ScHfNi (Pnma)

The starting structure is a guess, made by putting other elements into another crystal's structure, and relaxing or resizing it with learned potentials.

How was it computed?
Our DFT code relaxed the cell in r2SCAN, with our DFT code's soft PAW datasets, plane waves to 500 eV, Gaussian smearing of 0.1 eV. That geometry also served for the hybrid HSE06 (our DFT code). A copy was also relaxed with PBEsol (our DFT code) and the machine-learned potential PET-OMat-S.

Computing times, on virtual CPUs of a shared AMD EPYC server
Method | k-points | One run
r2SCAN (our DFT code) | 5×7×4 | 1.8 min on 1 CPU
r2SCAN (VASP) | 5×7×4 | not given
PBEsol (our DFT code) | 5×7×4 | 54 s on 1 CPU
mBEEF (VASP) | 5×7×4 | not given
r2SCAN+rVV10 (our DFT code) | 5×7×4 | 37 s on 2 CPUs
HSE06 (our DFT code) | 5×7×4 | 54 s on 8 CPUs
PET-OMat-S | n/a | under 1 s on 1 CPU
One run is the wall time to compute the 12-atom cell from scratch, at fixed geometry with those k-points, plus any analysis of its bands, orbitals and charges, which differs between methods.

The properties listed below are for a state with no moment on Ni. HSE06 tends to make a metal's bands too wide and its moments too large, so a GGA is often nearer to measurement. The density of states is a broadened average over interpolated bands, and can be 20% or more from the value at the Fermi level itself.

Where are the atoms?
data_ScHfNi
_symmetry_space_group_name_H-M 'Pnma'
_symmetry_Int_Tables_number 62
_cell_length_a 6.425
_cell_length_b 4.502
_cell_length_c 7.665
_cell_angle_alpha 90
_cell_angle_beta 90
_cell_angle_gamma 90
loop_
_atom_site_label
_atom_site_fract_x
_atom_site_fract_y
_atom_site_fract_z
Sc1 0.0188 0.25 0.8242
Ni1 0.2592 0.25 0.0883
Hf1 0.1461 0.25 0.4145

What is known of its stability?
At 0 K, PBEsol finds no imaginary vibration at the zone centre.

What does the calculation predict?
Property | r2SCAN | HSE06 | PBEsol | PET-OMat-S
Formation energy (eV/atom) | −0.382 | n/a | −0.374 | −0.374
Volume per atom (Å³) | 18.48 | n/a | 18.01 | 18.66
Bulk modulus (GPa) | n/a | n/a | 109 | 97
Density of states within 0.4 eV of E_F (states/eV per atom) | 0.66 | 0.46 | 0.76 | n/a
Shear modulus (GPa) | n/a | n/a | 39 | 37
Debye temperature from elasticity (K) | n/a | n/a | 271 | 265

It has no band gap in r2SCAN. It has none in HSE06 either.